Relaxed crystal structures

MgHf3CN3 (Pm-3m), relaxed in r2SCAN:
{"group": "Pm-3m", "cell": {"a": 4.52}, "sites": [["Mg", "1a", 0, 0, 0], ["Hf", "3c", 0, 0.5, 0.5], ["C", "1b", 0.5, 0.5, 0.5], ["N", "3d", 0.5, 0, 0]]}

Hf3ON3 (Pm-3m), relaxed in r2SCAN:
{"group": "Pm-3m", "cell": {"a": 4.416}, "sites": [["Hf", "3c", 0, 0.5, 0.5], ["O", "1b", 0.5, 0.5, 0.5], ["N", "3d", 0.5, 0, 0]]}

Hf3ON3 (P4/mmm), relaxed in r2SCAN:
{"group": "P4/mmm", "cell": {"a": 4.44, "c": 4.363}, "sites": [["Hf", "1c", 0.5, 0.5, 0], ["Hf", "2e", 0, 0.5, 0.5], ["N", "1d", 0.5, 0.5, 0.5], ["N", "2f", 0, 0.5, 0], ["O", "1b", 0, 0, 0.5]]}

Sc2Hf5N8 (Immm), relaxed in r2SCAN:
{"group": "Immm", "cell": {"a": 6.355, "b": 6.358, "c": 8.923}, "sites": [["Sc", "2b", 0, 0.5, 0.5], ["Sc", "2c", 0.5, 0.5, 0], ["Hf", "2d", 0.5, 0, 0.5], ["Hf", "8k", 0.25, 0.25, 0.25], ["N", "8n", 0.2553, 0.2614, 0], ["N", "4i", 0, 0, 0.2566], ["N", "4j", 0.5, 0, 0.2505]]}

Lu2Hf5N8 (I4/mmm), relaxed in r2SCAN:
{"group": "I4/mmm", "cell": {"a": 6.465, "c": 9.046}, "sites": [["Hf", "2b", 0, 0, 0.5], ["Lu", "4c", 0, 0.5, 0], ["Hf", "8f", 0.25, 0.25, 0.25], ["N", "8h", 0.2629, 0.2629, 0], ["N", "4e", 0, 0, 0.2581], ["N", "4d", 0, 0.5, 0.25]]}

Hf3N4H (P4mm), relaxed in r2SCAN:
{"group": "P4mm", "cell": {"a": 4.508, "c": 4.365}, "sites": [["Hf", "1b", 0.5, 0.5, 0], ["Hf", "2c", 0.5, 0, 0.5085], ["N", "1b", 0.5, 0.5, 0.5022], ["N", "2c", 0.5, 0, -0.0053], ["N", "1a", 0, 0, 0.458], ["H", "1a", 0, 0, 0.2211]]}

Hf2ONCl2 (R3m), relaxed in r2SCAN:
{"group": "R3m", "cell": {"a": 3.618, "c": 28.018}, "sites": [["Hf", "3a", 0, 0, 0.12], ["Hf", "3a", 0, 0, 0.876], ["N", "3a", 0, 0, 0.195], ["O", "3a", 0, 0, 0.798], ["Cl", "3a", 0, 0, 0.3908], ["Cl", "3a", 0, 0, 0.6067]]}

Sc2Hf5N8 (I4/mmm), relaxed in r2SCAN:
{"group": "I4/mmm", "cell": {"a": 6.384, "c": 8.913}, "sites": [["Hf", "2b", 0, 0, 0.5], ["Sc", "4c", 0, 0.5, 0], ["Hf", "8f", 0.25, 0.25, 0.25], ["N", "8h", 0.2609, 0.2609, 0], ["N", "4e", 0, 0, 0.2568], ["N", "4d", 0, 0.5, 0.25]]}

Sc2Hf5N8 (I4/mmm), relaxed in PBEsol:
{"group": "I4/mmm", "cell": {"a": 6.345, "c": 8.868}, "sites": [["Hf", "2b", 0, 0, 0.5], ["Sc", "4c", 0, 0.5, 0], ["Hf", "8f", 0.25, 0.25, 0.25], ["N", "8h", 0.2599, 0.2599, 0], ["N", "4e", 0, 0, 0.2559], ["N", "4d", 0, 0.5, 0.25]]}
